Computed properties of Ge2S3 (Pnma)

The starting structure is a guess, made by putting other elements into another crystal's structure, and relaxing or resizing it with learned potentials.

How was it computed?
We optimised the atoms and lattice with plane-wave r2SCAN+rVV10 in our DFT code, keeping the symmetry. For comparison we relaxed it with rVV10 (our DFT code).

Computing times, on virtual CPUs of a shared AMD EPYC server
Method | k-points | One run
r2SCAN+rVV10 (our DFT code) | 2×6×2 | 45 s on 2 CPUs
r2SCAN+rVV10 (VASP) | 2×6×2 | not given
rVV10 (our DFT code) | 2×6×2 | 40 s on 1 CPU
revTPSS (VASP) | 2×6×2 | not given
HSE06 (our DFT code) | 2×5×2 | 2.3 min on 2 CPUs
One run is the wall time to compute the 20-atom cell from scratch, at fixed geometry with those k-points, plus any analysis of its bands, orbitals and charges, which differs between methods. Semilocal runs correct the energies, forces and stresses of HSE06 (our DFT code) for a coarse k-mesh, and a single run's time leaves them out.

The formation energy's elemental references include the S8 molecule.

Where are the atoms?
data_Ge2S3
_symmetry_space_group_name_H-M 'Pnma'
_symmetry_Int_Tables_number 62
_cell_length_a 8.717
_cell_length_b 3.477
_cell_length_c 13.644
_cell_angle_alpha 90
_cell_angle_beta 90
_cell_angle_gamma 90
loop_
_atom_site_label
_atom_site_fract_x
_atom_site_fract_y
_atom_site_fract_z
S1 0.0251 0.25 0.6037
S2 0.1755 0.25 0.0012
S3 0.2672 0.25 0.2912
Ge1 0.0536 0.25 0.8372
Ge2 0.1525 0.25 0.4482

What does the calculation predict?
Method | Formation energy (eV/atom) | Bulk modulus (GPa) | Shear modulus (GPa)
r2SCAN+rVV10 | −0.345 | n/a | n/a
rVV10 | −0.348 | 32 | 16

What is known of its stability?
At 0 K, rVV10 finds no imaginary vibration at the zone centre.